Relaxed structures from a DFT study of MoF6 adsorbed on bare NiSi(010), in the setting Pnma, whose b is the shortest axis

They can include metastable forms and reference structures, such as a clean host or a free molecule. Learned potentials proposed many of the starting structures, and made any amorphous part.

A slab (F6MoNi40Si40), relaxed in r2SCAN+rVV10 with the first 32 atoms held:
87
Lattice="10.1792 0 0 0 11.0949 0 0 0 28" pbc="T T F"
Si 4.181 0.468 5
Si 9.271 0.468 5
Si 1.636 2.305 5
Si 6.726 2.305 5
Ni 5.048 3.819 5
Ni 10.138 3.819 5
Ni 2.503 4.502 5
Ni 7.593 4.502 5
Si 4.181 6.016 5
Si 9.271 6.016 5
Si 1.636 7.853 5
Si 6.726 7.853 5
Ni 5.048 9.367 5
Ni 10.138 9.367 5
Ni 2.503 10.049 5
Ni 7.593 10.049 5
Ni 2.586 1.046 6.674
Ni 7.676 1.046 6.674
Ni 0.041 1.728 6.674
Ni 5.131 1.728 6.674
Si 3.453 3.242 6.674
Si 8.543 3.242 6.674
Si 0.908 5.079 6.674
Si 5.998 5.079 6.674
Ni 2.586 6.593 6.674
Ni 7.676 6.593 6.674
Ni 0.041 7.276 6.674
Ni 5.131 7.276 6.674
Si 3.453 8.79 6.674
Si 8.543 8.79 6.674
Si 0.908 10.627 6.674
Si 5.998 10.627 6.674
Si 4.181 5.838 8.19
Si 9.262 5.831 8.174
Si 1.635 8.046 8.182
Si 6.712 8.027 8.186
Si 4.174 0.571 8.412
Si 9.264 0.586 8.436
Si 1.619 2.21 8.4
Si 6.72 2.191 8.436
Ni 5.033 3.716 8.374
Ni 10.116 3.713 8.382
Ni 2.471 4.393 8.379
Ni 7.555 4.389 8.358
Ni 5.004 9.475 8.373
Ni 10.105 9.491 8.39
Ni 2.484 10.156 8.37
Ni 7.579 10.154 8.371
Ni 2.579 6.626 9.592
Ni 7.664 6.601 9.596
Ni 0.034 7.252 9.576
Ni 5.109 7.262 9.615
Si 0.873 5.176 9.899
Si 5.961 5.16 9.911
Si 8.498 8.687 9.886
Si 3.387 8.722 9.951
Ni 2.558 1.097 10.174
Ni 5.103 1.676 10.236
Si 3.494 3.312 10.191
Si 8.598 3.311 10.18
Si 6.084 10.549 10.166
Si 0.953 10.561 10.209
Ni 7.66 1.106 10.29
Ni 0.026 1.671 10.272
Ni 7.572 4.949 11.495
Ni 2.462 4.967 11.479
Ni 5.039 8.923 11.484
Ni 10.076 8.903 11.46
Si 4.143 11.068 11.525
Si 6.687 2.769 11.631
Ni 4.983 4.198 11.617
Ni 10.082 4.207 11.609
Si 4.269 6.423 11.582
Si 9.365 6.438 11.57
Si 1.694 7.416 11.563
Si 6.813 7.405 11.583
Ni 7.527 9.626 11.607
Si 9.208 0.018 11.681
Si 1.617 2.754 11.653
Ni 2.409 9.661 11.702
F 2.108 2.133 13.161
F 9.469 0.54 13.269
F 1.71 10.625 13.65
Mo 0.974 0.96 14.623
F 0.067 2.538 14.741
F 2.442 1.24 15.717
F 0.061 11.009 15.851

A slab (F6MoNi40Si40), relaxed in r2SCAN+rVV10 with the first 32 atoms held:
87
Lattice="10.1792 0 0 0 11.0949 0 0 0 28" pbc="T T F"
Si 4.181 0.468 5
Si 9.271 0.468 5
Si 1.636 2.305 5
Si 6.726 2.305 5
Ni 5.048 3.819 5
Ni 10.138 3.819 5
Ni 2.503 4.502 5
Ni 7.593 4.502 5
Si 4.181 6.016 5
Si 9.271 6.016 5
Si 1.636 7.853 5
Si 6.726 7.853 5
Ni 5.048 9.367 5
Ni 10.138 9.367 5
Ni 2.503 10.049 5
Ni 7.593 10.049 5
Ni 2.586 1.046 6.674
Ni 7.676 1.046 6.674
Ni 0.041 1.728 6.674
Ni 5.131 1.728 6.674
Si 3.453 3.242 6.674
Si 8.543 3.242 6.674
Si 0.908 5.079 6.674
Si 5.998 5.079 6.674
Ni 2.586 6.593 6.674
Ni 7.676 6.593 6.674
Ni 0.041 7.276 6.674
Ni 5.131 7.276 6.674
Si 3.453 8.79 6.674
Si 8.543 8.79 6.674
Si 0.908 10.627 6.674
Si 5.998 10.627 6.674
Si 4.177 0.298 8.186
Si 9.266 0.283 8.185
Si 1.628 2.485 8.193
Si 6.722 2.486 8.182
Ni 5.015 3.929 8.362
Ni 10.096 3.935 8.396
Ni 2.489 4.605 8.367
Ni 7.573 4.603 8.367
Si 4.179 6.126 8.434
Si 9.255 6.111 8.399
Si 6.711 7.744 8.423
Si 1.633 7.755 8.413
Ni 5.031 9.266 8.377
Ni 10.118 9.262 8.377
Ni 2.468 9.949 8.355
Ni 7.559 9.931 8.388
Ni 2.579 1.067 9.61
Ni 7.668 1.067 9.598
Ni 0.021 1.706 9.596
Ni 5.125 1.717 9.606
Si 3.419 3.164 9.908
Si 8.476 3.163 9.94
Si 0.874 10.715 9.91
Si 5.961 10.722 9.9
Si 0.975 5.008 10.191
Si 6.077 4.989 10.186
Ni 7.659 6.643 10.23
Ni 2.558 6.652 10.237
Ni 0.014 7.23 10.181
Si 8.567 8.841 10.208
Si 3.509 8.861 10.17
Ni 5.109 7.212 10.281
Ni 5.018 3.368 11.498
Ni 10.111 3.365 11.465
Ni 2.483 10.5 11.492
Ni 7.541 10.485 11.486
Si 4.272 0.895 11.585
Si 9.341 0.885 11.57
Si 1.72 1.888 11.58
Si 6.807 1.871 11.579
Ni 2.444 4.112 11.629
Si 4.141 5.548 11.609
Si 9.256 5.567 11.597
Si 1.584 8.332 11.585
Ni 4.978 9.76 11.599
Ni 10.062 9.756 11.612
Ni 7.527 4.113 11.698
Si 6.656 8.265 11.688
F 9.547 6.127 13.179
F 6.861 7.646 13.25
F 7.188 5.068 13.674
Mo 8.003 6.445 14.693
F 8.864 8.045 14.833
F 8.911 5.257 15.777
F 6.655 6.749 15.93

A slab (F6MoNi40Si40), relaxed in r2SCAN+rVV10 with the first 32 atoms held:
87
Lattice="10.1792 0 0 0 11.0949 0 0 0 28" pbc="T T F"
Si 4.181 0.468 5
Si 9.271 0.468 5
Si 1.636 2.305 5
Si 6.726 2.305 5
Ni 5.048 3.819 5
Ni 10.138 3.819 5
Ni 2.503 4.502 5
Ni 7.593 4.502 5
Si 4.181 6.016 5
Si 9.271 6.016 5
Si 1.636 7.853 5
Si 6.726 7.853 5
Ni 5.048 9.367 5
Ni 10.138 9.367 5
Ni 2.503 10.049 5
Ni 7.593 10.049 5
Ni 2.586 1.046 6.674
Ni 7.676 1.046 6.674
Ni 0.041 1.728 6.674
Ni 5.131 1.728 6.674
Si 3.453 3.242 6.674
Si 8.543 3.242 6.674
Si 0.908 5.079 6.674
Si 5.998 5.079 6.674
Ni 2.586 6.593 6.674
Ni 7.676 6.593 6.674
Ni 0.041 7.276 6.674
Ni 5.131 7.276 6.674
Si 3.453 8.79 6.674
Si 8.543 8.79 6.674
Si 0.908 10.627 6.674
Si 5.998 10.627 6.674
Si 4.181 5.838 8.19
Si 9.262 5.831 8.174
Si 1.635 8.046 8.182
Si 6.712 8.027 8.185
Si 4.174 0.571 8.412
Si 9.264 0.586 8.435
Si 1.619 2.211 8.4
Si 6.721 2.191 8.436
Ni 5.033 3.716 8.374
Ni 10.116 3.713 8.382
Ni 2.471 4.393 8.38
Ni 7.555 4.389 8.358
Ni 5.004 9.475 8.372
Ni 10.105 9.491 8.39
Ni 2.484 10.156 8.37
Ni 7.579 10.154 8.371
Ni 2.579 6.626 9.592
Ni 7.664 6.601 9.596
Ni 0.034 7.253 9.576
Ni 5.109 7.262 9.614
Si 0.873 5.176 9.899
Si 5.961 5.16 9.91
Si 8.499 8.687 9.886
Si 3.387 8.723 9.951
Ni 2.557 1.097 10.174
Ni 5.103 1.676 10.236
Si 3.494 3.312 10.192
Si 8.598 3.31 10.179
Si 6.082 10.549 10.166
Si 0.953 10.56 10.209
Ni 7.659 1.106 10.29
Ni 0.026 1.671 10.272
Ni 7.572 4.95 11.495
Ni 2.462 4.968 11.479
Ni 5.038 8.922 11.485
Ni 10.076 8.902 11.461
Si 4.143 11.069 11.527
Si 6.687 2.769 11.63
Ni 4.982 4.198 11.617
Ni 10.082 4.208 11.608
Si 4.269 6.424 11.582
Si 9.364 6.439 11.57
Si 1.694 7.416 11.563
Si 6.812 7.405 11.582
Ni 7.526 9.627 11.607
Si 9.208 0.018 11.681
Si 1.617 2.755 11.653
Ni 2.41 9.661 11.703
F 2.103 2.136 13.162
F 9.466 0.539 13.269
F 1.709 10.63 13.657
Mo 0.969 0.966 14.625
F 0.058 2.542 14.737
F 2.427 1.267 15.726
F 0.054 11.018 15.854

A slab (F6MoNi40Si40), relaxed in r2SCAN+rVV10 with the first 32 atoms held:
87
Lattice="10.1792 0 0 0 11.0949 0 0 0 28" pbc="T T F"
Si 4.181 0.468 5
Si 9.271 0.468 5
Si 1.636 2.305 5
Si 6.726 2.305 5
Ni 5.048 3.819 5
Ni 10.138 3.819 5
Ni 2.503 4.502 5
Ni 7.593 4.502 5
Si 4.181 6.016 5
Si 9.271 6.016 5
Si 1.636 7.853 5
Si 6.726 7.853 5
Ni 5.048 9.367 5
Ni 10.138 9.367 5
Ni 2.503 10.049 5
Ni 7.593 10.049 5
Ni 2.586 1.046 6.674
Ni 7.676 1.046 6.674
Ni 0.041 1.728 6.674
Ni 5.131 1.728 6.674
Si 3.453 3.242 6.674
Si 8.543 3.242 6.674
Si 0.908 5.079 6.674
Si 5.998 5.079 6.674
Ni 2.586 6.593 6.674
Ni 7.676 6.593 6.674
Ni 0.041 7.276 6.674
Ni 5.131 7.276 6.674
Si 3.453 8.79 6.674
Si 8.543 8.79 6.674
Si 0.908 10.627 6.674
Si 5.998 10.627 6.674
Si 4.173 5.83 8.181
Si 9.27 5.835 8.183
Si 1.618 8.042 8.181
Si 6.729 8.045 8.177
Ni 7.581 10.157 8.342
Si 4.189 0.57 8.425
Si 9.274 0.577 8.427
Si 1.619 2.206 8.402
Si 6.711 2.209 8.406
Ni 5.026 3.712 8.383
Ni 10.119 3.717 8.37
Ni 2.462 4.383 8.386
Ni 7.561 4.39 8.38
Ni 5.021 9.48 8.376
Ni 10.09 9.484 8.38
Ni 2.487 10.152 8.372
Ni 2.567 6.611 9.575
Ni 7.672 6.627 9.578
Ni 0.013 7.265 9.604
Ni 5.129 7.26 9.584
Si 0.853 5.168 9.918
Si 5.969 5.176 9.892
Si 3.415 8.689 9.894
Si 8.476 8.742 9.95
Ni 2.565 1.072 10.164
Ni 7.675 1.105 10.166
Ni 0.045 1.69 10.244
Si 3.478 3.268 10.193
Si 8.587 3.288 10.195
Si 6.156 10.513 10.207
Si 0.903 10.583 10.194
Ni 5.122 1.661 10.272
Ni 2.474 4.933 11.447
Ni 7.559 4.937 11.454
Si 1.71 7.438 11.547
Ni 5.023 8.899 11.471
Ni 10.11 8.936 11.491
Si 4.151 11.064 11.516
Ni 4.984 4.188 11.572
Ni 10.075 4.177 11.623
Si 4.253 6.419 11.551
Si 9.358 6.418 11.577
Si 6.809 7.396 11.563
Ni 2.428 9.674 11.578
Si 9.228 0.101 11.741
Si 1.613 2.697 11.71
Si 6.682 2.71 11.668
Ni 7.549 9.609 11.744
F 1.986 2.078 13.144
F 6.979 2.076 13.191
F 7.521 10.502 13.575
F 9.447 2.603 13.711
Mo 8.716 0.941 14.079
F 0.042 0.339 14.94
F 7.48 0.79 15.46

A slab (F6MoNi40Si40), relaxed in r2SCAN+rVV10 with the first 32 atoms held:
87
Lattice="10.1792 0 0 0 11.0949 0 0 0 28" pbc="T T F"
Si 4.181 0.468 5
Si 9.271 0.468 5
Si 1.636 2.305 5
Si 6.726 2.305 5
Ni 5.048 3.819 5
Ni 10.138 3.819 5
Ni 2.503 4.502 5
Ni 7.593 4.502 5
Si 4.181 6.016 5
Si 9.271 6.016 5
Si 1.636 7.853 5
Si 6.726 7.853 5
Ni 5.048 9.367 5
Ni 10.138 9.367 5
Ni 2.503 10.049 5
Ni 7.593 10.049 5
Ni 2.586 1.046 6.674
Ni 7.676 1.046 6.674
Ni 0.041 1.728 6.674
Ni 5.131 1.728 6.674
Si 3.453 3.242 6.674
Si 8.543 3.242 6.674
Si 0.908 5.079 6.674
Si 5.998 5.079 6.674
Ni 2.586 6.593 6.674
Ni 7.676 6.593 6.674
Ni 0.041 7.276 6.674
Ni 5.131 7.276 6.674
Si 3.453 8.79 6.674
Si 8.543 8.79 6.674
Si 0.908 10.627 6.674
Si 5.998 10.627 6.674
Si 4.176 5.847 8.198
Si 9.274 5.875 8.206
Si 1.63 8.017 8.199
Si 6.718 8.011 8.208
Ni 7.567 4.419 8.349
Si 4.171 0.544 8.386
Si 9.261 0.564 8.422
Si 1.621 2.215 8.403
Si 6.733 2.218 8.412
Ni 5.035 3.725 8.369
Ni 10.123 3.736 8.365
Ni 2.471 4.392 8.389
Ni 5.005 9.465 8.386
Ni 10.112 9.469 8.381
Ni 2.483 10.14 8.356
Ni 7.581 10.141 8.367
Ni 2.577 6.61 9.639
Ni 5.102 7.258 9.636
Ni 7.675 6.613 9.653
Ni 0.041 7.273 9.678
Si 0.871 5.162 9.915
Si 5.968 5.165 9.913
Si 8.515 8.719 9.92
Si 3.36 8.731 9.958
Si 8.598 3.303 10.137
Si 6.03 10.593 10.149
Ni 2.593 1.085 10.171
Ni 7.663 1.096 10.245
Ni 0.03 1.675 10.224
Ni 5.112 1.69 10.153
Si 3.476 3.28 10.189
Si 1 10.562 10.183
Ni 5.004 8.994 11.432
Ni 2.451 4.873 11.499
Ni 7.577 4.905 11.494
Ni 10.121 9.022 11.515
Si 6.689 2.751 11.579
Ni 10.082 4.131 11.588
Ni 4.98 4.159 11.591
Si 9.392 6.347 11.62
Si 4.253 6.37 11.574
Si 1.674 7.442 11.576
Si 6.777 7.492 11.569
Ni 7.519 9.722 11.565
Si 4.193 0.096 11.69
Si 1.58 2.64 11.677
Si 9.22 0.165 11.751
Ni 2.41 9.743 11.777
F 4.52 0.734 13.123
F 1.782 1.758 13.075
F 8.904 0.596 13.4
Mo 0.727 10.758 13.546
F 2.489 10.009 13.817
F 10.137 9.254 14.309
F 0.673 0.748 15.049

A slab (F6MoNi40Si40, net moment 1.9 μB), relaxed in r2SCAN+rVV10 with the first 32 atoms held:
87
Lattice="10.1792 0 0 0 11.0949 0 0 0 28" pbc="T T F"
Si 4.181 0.468 5
Si 9.271 0.468 5
Si 1.636 2.305 5
Si 6.726 2.305 5
Ni 5.048 3.819 5
Ni 10.138 3.819 5
Ni 2.503 4.502 5
Ni 7.593 4.502 5
Si 4.181 6.016 5
Si 9.271 6.016 5
Si 1.636 7.853 5
Si 6.726 7.853 5
Ni 5.048 9.367 5
Ni 10.138 9.367 5
Ni 2.503 10.049 5
Ni 7.593 10.049 5
Ni 2.586 1.046 6.674
Ni 7.676 1.046 6.674
Ni 0.041 1.728 6.674
Ni 5.131 1.728 6.674
Si 3.453 3.242 6.674
Si 8.543 3.242 6.674
Si 0.908 5.079 6.674
Si 5.998 5.079 6.674
Ni 2.586 6.593 6.674
Ni 7.676 6.593 6.674
Ni 0.041 7.276 6.674
Ni 5.131 7.276 6.674
Si 3.453 8.79 6.674
Si 8.543 8.79 6.674
Si 0.908 10.627 6.674
Si 5.998 10.627 6.674
Si 4.18 5.837 8.187
Si 9.263 5.828 8.172
Si 1.636 8.047 8.18
Si 6.709 8.032 8.184
Si 4.176 0.571 8.407
Si 9.268 0.584 8.434
Si 1.618 2.215 8.393
Si 6.723 2.191 8.436
Ni 5.034 3.715 8.375
Ni 10.116 3.713 8.378
Ni 2.469 4.395 8.377
Ni 7.557 4.386 8.365
Ni 5 9.48 8.386
Ni 10.107 9.49 8.388
Ni 2.485 10.155 8.367
Ni 7.581 10.156 8.368
Ni 2.576 6.625 9.588
Ni 7.664 6.603 9.587
Ni 0.035 7.248 9.57
Ni 5.101 7.265 9.609
Si 0.871 5.171 9.904
Si 5.958 5.168 9.907
Si 8.502 8.686 9.881
Si 3.367 8.726 9.973
Ni 2.562 1.1 10.153
Ni 5.104 1.677 10.232
Si 3.493 3.314 10.187
Si 8.619 3.309 10.187
Si 0.965 10.552 10.211
Si 6.098 10.552 10.171
Ni 7.669 1.106 10.287
Ni 0.037 1.665 10.266
Ni 7.575 4.95 11.482
Ni 2.466 4.967 11.477
Ni 5.047 8.925 11.471
Ni 10.075 8.892 11.458
Si 4.133 11.056 11.494
Si 6.69 2.773 11.61
Ni 4.984 4.198 11.612
Ni 10.091 4.21 11.627
Si 4.269 6.426 11.578
Si 9.363 6.441 11.567
Si 1.69 7.405 11.562
Si 6.815 7.404 11.577
Ni 7.535 9.622 11.608
Si 9.221 0.015 11.684
Si 1.627 2.748 11.658
Ni 2.395 9.66 11.751
F 2.139 2.095 13.12
F 9.488 0.524 13.253
F 1.738 10.567 13.563
F 0.103 2.537 14.619
Mo 1.02 0.915 14.652
F 2.485 1.185 15.758
F 0.132 10.967 15.906

A slab (F6MoNi40Si40, net moment 1.7 μB), relaxed in rev-vdW-DF2 with the first 32 atoms held:
87
Lattice="10.2708 0 0 0 11.1947 0 0 0 28.252" pbc="T T F"
Si 4.219 0.472 5.045
Si 9.354 0.472 5.045
Si 1.651 2.326 5.045
Si 6.787 2.326 5.045
Ni 5.093 3.853 5.045
Ni 10.229 3.853 5.045
Ni 2.526 4.543 5.045
Ni 7.661 4.543 5.045
Si 4.219 6.07 5.045
Si 9.354 6.07 5.045
Si 1.651 7.924 5.045
Si 6.787 7.924 5.045
Ni 5.093 9.451 5.045
Ni 10.229 9.451 5.045
Ni 2.526 10.139 5.045
Ni 7.661 10.139 5.045
Ni 2.609 1.055 6.734
Ni 7.745 1.055 6.734
Ni 0.041 1.744 6.734
Ni 5.177 1.744 6.734
Si 3.484 3.271 6.734
Si 8.62 3.271 6.734
Si 0.916 5.125 6.734
Si 6.052 5.125 6.734
Ni 2.609 6.652 6.734
Ni 7.745 6.652 6.734
Ni 0.041 7.341 6.734
Ni 5.177 7.341 6.734
Si 3.484 8.869 6.734
Si 8.62 8.869 6.734
Si 0.916 10.723 6.734
Si 6.052 10.723 6.734
Si 4.208 5.903 8.271
Si 9.335 5.896 8.254
Si 1.64 8.105 8.261
Si 6.761 8.087 8.266
Ni 5.076 3.755 8.441
Ni 7.623 4.429 8.428
Ni 5.048 9.561 8.444
Ni 2.505 10.24 8.436
Ni 7.643 10.24 8.442
Si 4.198 0.576 8.483
Si 9.331 0.589 8.504
Si 1.618 2.23 8.47
Si 6.767 2.211 8.508
Ni 10.203 3.754 8.451
Ni 2.493 4.431 8.452
Ni 10.196 9.576 8.458
Ni 2.601 6.691 9.697
Ni 7.73 6.667 9.699
Ni 0.033 7.313 9.679
Ni 5.152 7.322 9.723
Si 0.892 5.217 9.979
Si 6.026 5.198 9.989
Si 3.429 8.812 10.034
Si 8.587 8.773 9.964
Ni 2.579 1.105 10.249
Si 6.133 10.647 10.247
Ni 0.023 1.685 10.344
Ni 5.148 1.694 10.315
Si 3.527 3.341 10.275
Si 8.676 3.341 10.261
Si 0.969 10.648 10.289
Ni 7.727 1.115 10.372
Si 4.181 0.005 11.648
Ni 2.486 4.997 11.586
Ni 7.641 4.978 11.599
Ni 5.087 9.028 11.591
Ni 10.166 8.99 11.569
Si 1.619 2.764 11.741
Si 6.747 2.77 11.745
Ni 5.037 4.215 11.707
Ni 10.174 4.238 11.699
Si 4.324 6.446 11.705
Si 9.456 6.473 11.69
Si 1.724 7.512 11.686
Si 6.885 7.506 11.704
Ni 7.601 9.734 11.695
Si 9.296 0.031 11.777
Ni 2.441 9.765 11.799
F 2.081 2.121 13.265
F 9.582 0.573 13.37
F 1.727 10.705 13.757
Mo 0.99 0.94 14.805
F 0.062 2.549 14.878
F 2.437 1.226 15.939
F 0.099 11.084 16.058

A slab (F6MoNi40Si40, net moment 1.9 μB), relaxed in vdW-DF2 with the first 32 atoms held:
87
Lattice="10.5823 0 0 0 11.5342 0 0 0 29.1088" pbc="T T F"
Si 4.347 0.486 5.198
Si 9.638 0.486 5.198
Si 1.701 2.396 5.198
Si 6.992 2.396 5.198
Ni 5.248 3.97 5.198
Ni 10.54 3.97 5.198
Ni 2.602 4.68 5.198
Ni 7.894 4.68 5.198
Si 4.347 6.254 5.198
Si 9.638 6.254 5.198
Si 1.701 8.164 5.198
Si 6.992 8.164 5.198
Ni 5.248 9.738 5.198
Ni 10.54 9.738 5.198
Ni 2.602 10.447 5.198
Ni 7.894 10.447 5.198
Ni 2.688 1.087 6.938
Ni 7.98 1.087 6.938
Ni 0.043 1.796 6.938
Ni 5.334 1.796 6.938
Si 3.59 3.37 6.938
Si 8.881 3.37 6.938
Si 0.944 5.28 6.938
Si 6.236 5.28 6.938
Ni 2.688 6.854 6.938
Ni 7.98 6.854 6.938
Ni 0.043 7.564 6.938
Ni 5.334 7.564 6.938
Si 3.59 9.138 6.938
Si 8.881 9.138 6.938
Si 0.944 11.048 6.938
Si 6.236 11.048 6.938
Si 4.322 0.48 8.645
Si 1.655 2.399 8.646
Ni 5.26 3.969 8.639
Si 4.303 6.199 8.623
Si 9.61 6.199 8.613
Si 1.67 8.219 8.622
Si 6.954 8.21 8.605
Si 9.605 0.506 8.681
Si 6.986 2.39 8.676
Ni 10.539 3.976 8.657
Ni 2.594 4.62 8.713
Ni 7.9 4.627 8.668
Ni 5.247 9.78 8.652
Ni 10.543 9.802 8.703
Ni 2.61 10.442 8.652
Ni 7.901 10.448 8.664
Si 6.236 5.323 10.341
Ni 2.642 6.911 10.317
Ni 7.936 6.88 10.266
Ni 0.003 7.525 10.292
Ni 5.303 7.506 10.299
Si 8.857 9.048 10.326
Ni 2.675 1.142 10.385
Ni 5.328 1.743 10.397
Si 3.661 3.319 10.423
Si 0.894 5.347 10.385
Si 3.608 9.076 10.354
Si 0.996 11.101 10.441
Si 6.271 11.095 10.399
Ni 7.966 1.169 10.514
Ni 0.023 1.735 10.503
Si 8.957 3.367 10.457
Ni 2.594 4.75 11.798
Ni 10.486 9.693 11.828
Ni 5.228 4.064 11.94
Ni 7.856 4.737 11.892
Ni 5.257 9.687 11.869
Ni 7.834 10.31 11.885
Ni 2.6 10.366 11.916
Si 4.355 0.287 12.029
Si 1.693 2.637 11.972
Si 4.348 6.213 12.043
Si 1.679 8.241 12.035
Si 9.548 0.274 12.084
Si 6.95 2.591 12.091
Ni 10.493 4.136 12.053
Si 9.565 6.29 12.065
Si 6.992 8.156 12.076
F 1.921 1.991 13.559
F 9.616 0.895 13.686
F 10.282 3.406 14.191
F 1.057 0.127 15.268
Mo 0.374 1.894 15.269
F 1.535 2.852 16.423
F 9.557 1.832 16.552

A slab (F6MoNi40Si40), relaxed in rev-vdW-DF2 with the first 32 atoms held:
87
Lattice="10.2708 0 0 0 11.1947 0 0 0 28.252" pbc="T T F"
Si 4.219 0.472 5.045
Si 9.354 0.472 5.045
Si 1.651 2.326 5.045
Si 6.787 2.326 5.045
Ni 5.093 3.853 5.045
Ni 10.229 3.853 5.045
Ni 2.526 4.543 5.045
Ni 7.661 4.543 5.045
Si 4.219 6.07 5.045
Si 9.354 6.07 5.045
Si 1.651 7.924 5.045
Si 6.787 7.924 5.045
Ni 5.093 9.451 5.045
Ni 10.229 9.451 5.045
Ni 2.526 10.139 5.045
Ni 7.661 10.139 5.045
Ni 2.609 1.055 6.734
Ni 7.745 1.055 6.734
Ni 0.041 1.744 6.734
Ni 5.177 1.744 6.734
Si 3.484 3.271 6.734
Si 8.62 3.271 6.734
Si 0.916 5.125 6.734
Si 6.052 5.125 6.734
Ni 2.609 6.652 6.734
Ni 7.745 6.652 6.734
Ni 0.041 7.341 6.734
Ni 5.177 7.341 6.734
Si 3.484 8.869 6.734
Si 8.62 8.869 6.734
Si 0.916 10.723 6.734
Si 6.052 10.723 6.734
Si 4.205 5.966 8.325
Si 9.336 5.991 8.327
Si 1.635 8.025 8.319
Si 6.763 8.014 8.338
Si 4.194 0.524 8.44
Ni 5.083 3.795 8.42
Ni 10.216 3.801 8.423
Ni 2.501 4.464 8.45
Ni 7.64 4.493 8.41
Ni 10.208 9.52 8.438
Ni 2.509 10.198 8.411
Ni 7.65 10.199 8.424
Si 9.333 0.541 8.473
Si 1.627 2.261 8.462
Si 6.786 2.268 8.462
Ni 5.057 9.517 8.456
Ni 2.595 6.668 9.859
Ni 7.741 6.673 9.891
Ni 0.032 7.345 9.881
Ni 5.144 7.32 9.878
Si 0.885 5.191 10.015
Si 6.041 5.178 10.028
Si 8.599 8.823 10.027
Si 3.397 8.829 10.068
Ni 2.622 1.09 10.232
Ni 5.169 1.718 10.179
Si 3.516 3.288 10.206
Si 8.664 3.31 10.163
Si 1.007 10.683 10.194
Si 6.086 10.733 10.168
Ni 7.749 1.102 10.275
Ni 0.038 1.696 10.258
Ni 5.049 9.257 11.513
Ni 10.177 4.064 11.65
Ni 2.466 4.749 11.591
Ni 7.657 4.78 11.603
Ni 10.209 9.268 11.607
Ni 7.595 9.937 11.633
Si 6.766 2.657 11.698
Ni 5.039 4.069 11.668
Si 4.248 6.234 11.71
Si 9.449 6.249 11.749
Si 1.635 7.662 11.719
Si 6.788 7.746 11.702
Si 4.223 0.206 11.775
Si 9.315 0.272 11.842
Si 1.595 2.575 11.76
Ni 2.42 9.939 11.849
F 4.529 0.877 13.219
F 1.737 1.727 13.225
F 9.016 0.745 13.512
Mo 0.708 10.917 13.682
F 2.478 10.178 13.94
F 10.175 9.39 14.397
F 0.655 0.716 15.269

A slab (F6MoNi40Si40), relaxed in vdW-DF2 with the first 32 atoms held:
87
Lattice="10.5823 0 0 0 11.5342 0 0 0 29.1088" pbc="T T F"
Si 4.347 0.486 5.198
Si 9.638 0.486 5.198
Si 1.701 2.396 5.198
Si 6.992 2.396 5.198
Ni 5.248 3.97 5.198
Ni 10.54 3.97 5.198
Ni 2.602 4.68 5.198
Ni 7.894 4.68 5.198
Si 4.347 6.254 5.198
Si 9.638 6.254 5.198
Si 1.701 8.164 5.198
Si 6.992 8.164 5.198
Ni 5.248 9.738 5.198
Ni 10.54 9.738 5.198
Ni 2.602 10.447 5.198
Ni 7.894 10.447 5.198
Ni 2.688 1.087 6.938
Ni 7.98 1.087 6.938
Ni 0.043 1.796 6.938
Ni 5.334 1.796 6.938
Si 3.59 3.37 6.938
Si 8.881 3.37 6.938
Si 0.944 5.28 6.938
Si 6.236 5.28 6.938
Ni 2.688 6.854 6.938
Ni 7.98 6.854 6.938
Ni 0.043 7.564 6.938
Ni 5.334 7.564 6.938
Si 3.59 9.138 6.938
Si 8.881 9.138 6.938
Si 0.944 11.048 6.938
Si 6.236 11.048 6.938
Si 4.311 0.481 8.64
Si 4.312 6.196 8.618
Si 9.596 6.215 8.608
Si 1.675 8.224 8.602
Si 6.946 8.218 8.626
Ni 2.605 10.444 8.644
Si 9.611 0.505 8.69
Si 1.657 2.384 8.668
Si 6.989 2.392 8.671
Ni 5.263 3.975 8.654
Ni 10.543 3.978 8.663
Ni 2.601 4.612 8.704
Ni 7.897 4.636 8.659
Ni 5.236 9.799 8.712
Ni 10.542 9.794 8.675
Ni 7.903 10.449 8.659
Si 0.916 5.372 10.33
Si 6.247 5.358 10.345
Ni 2.639 6.895 10.282
Ni 7.952 6.908 10.299
Ni 5.265 7.52 10.306
Ni 0.006 7.555 10.266
Si 8.886 9.08 10.337
Ni 2.683 1.14 10.442
Ni 5.322 1.751 10.372
Si 3.634 3.313 10.434
Si 8.933 3.33 10.402
Si 3.494 9.079 10.395
Si 1.054 11.043 10.409
Si 6.272 11.129 10.413
Ni 7.991 1.147 10.499
Ni 0.027 1.697 10.533
Ni 2.55 4.716 11.833
Ni 5.2 9.686 11.771
Ni 5.223 4.08 11.899
Ni 10.503 4.093 11.894
Ni 7.913 4.754 11.859
Ni 10.516 9.731 11.914
Ni 7.843 10.327 11.863
Si 1.637 2.585 12.05
Si 6.968 2.649 12.013
Si 4.303 6.202 12.035
Si 6.936 8.193 12.024
Si 4.31 0.27 12.054
Si 9.683 6.254 12.089
Si 1.592 8.083 12.091
Ni 2.487 10.306 12.116
Si 9.555 0.356 12.249
F 4.626 0.985 13.493
F 1.83 1.738 13.511
F 8.932 0.701 13.848
Mo 0.571 11.337 14.193
F 2.378 10.617 14.358
F 10.341 9.786 14.939
F 0.332 1.162 15.485
